Relaxed crystal structures

SrCuZn3 (Cmcm), relaxed in r2SCAN:
{"group": "Cmcm", "cell": {"a": 6.264, "b": 10.051, "c": 6.165}, "sites": [["Sr", "4c", 0, 0.2377, 0.25], ["Cu", "4c", 0, 0.6402, 0.25], ["Zn", "4c", 0, 0.8865, 0.25], ["Zn", "8e", 0.2834, 0, 0]]}

Sr2Cu4Zn5 (Fmmm), relaxed in r2SCAN:
{"group": "Fmmm", "cell": {"a": 5.401, "b": 9.565, "c": 15.526}, "sites": [["Sr", "8i", 0, 0, 0.3594], ["Cu", "16m", 0, 0.1652, 0.1262], ["Zn", "4a", 0, 0, 0], ["Zn", "8e", 0.25, 0.25, 0], ["Zn", "8f", 0.25, 0.25, 0.25]]}

Sr2Zn3Si (Fmmm), relaxed in r2SCAN:
{"group": "Fmmm", "cell": {"a": 8.768, "b": 8.828, "c": 15.126}, "sites": [["Sr", "8f", 0.25, 0.25, 0.25], ["Sr", "8g", 0.2381, 0, 0], ["Zn", "8i", 0, 0, 0.1713], ["Zn", "16m", 0, 0.2417, 0.4162], ["Si", "8i", 0, 0, 0.3341]]}

Sr2Zn3Si (Imm2), relaxed in r2SCAN:
{"group": "Imm2", "cell": {"a": 4.311, "b": 8.737, "c": 7.753}, "sites": [["Sr", "4d", 0, 0.256, 0], ["Zn", "2a", 0, 0, 0.3227], ["Zn", "2a", 0, 0, 0.6646], ["Zn", "2b", 0, 0.5, 0.3453], ["Si", "2b", 0, 0.5, 0.6629]]}

Sr2CuZn3 (Imm2), relaxed in r2SCAN:
{"group": "Imm2", "cell": {"a": 4.358, "b": 8.809, "c": 7.655}, "sites": [["Sr", "4d", 0, 0.2517, 0], ["Cu", "2a", 0, 0, 0.3336], ["Zn", "2a", 0, 0, 0.6601], ["Zn", "2b", 0, 0.5, 0.3349], ["Zn", "2b", 0, 0.5, 0.6726]]}

Sr2Zn3Si (Cm), relaxed in r2SCAN:
{"group": "Cm", "cell": {"a": 10.997, "b": 4.488, "c": 8.039, "beta": 136.24}, "sites": [["Sr", "2a", 0.25, 0, 0.7], ["Sr", "2a", 0.766, 0, 0.3063], ["Zn", "2a", 0.0593, 0, 0.9016], ["Zn", "2a", 0.4441, 0, 0.2594], ["Zn", "2a", 0.5821, 0, 0.7577], ["Si", "2a", 0.9521, 0, 0.1047]]}

SrAuZn2Ge (I4mm), relaxed in r2SCAN:
{"group": "I4mm", "cell": {"a": 4.302, "c": 11.071}, "sites": [["Sr", "2a", 0, 0, 0], ["Au", "2a", 0, 0, 0.381], ["Zn", "4b", 0, 0.5, 0.2439], ["Ge", "2a", 0, 0, 0.6169]]}

SrCuZn2Ge (I4mm), relaxed in r2SCAN:
{"group": "I4mm", "cell": {"a": 4.252, "c": 10.565}, "sites": [["Sr", "2a", 0, 0, 0], ["Cu", "2a", 0, 0, 0.3807], ["Zn", "4b", 0, 0.5, 0.252], ["Ge", "2a", 0, 0, 0.6132]]}
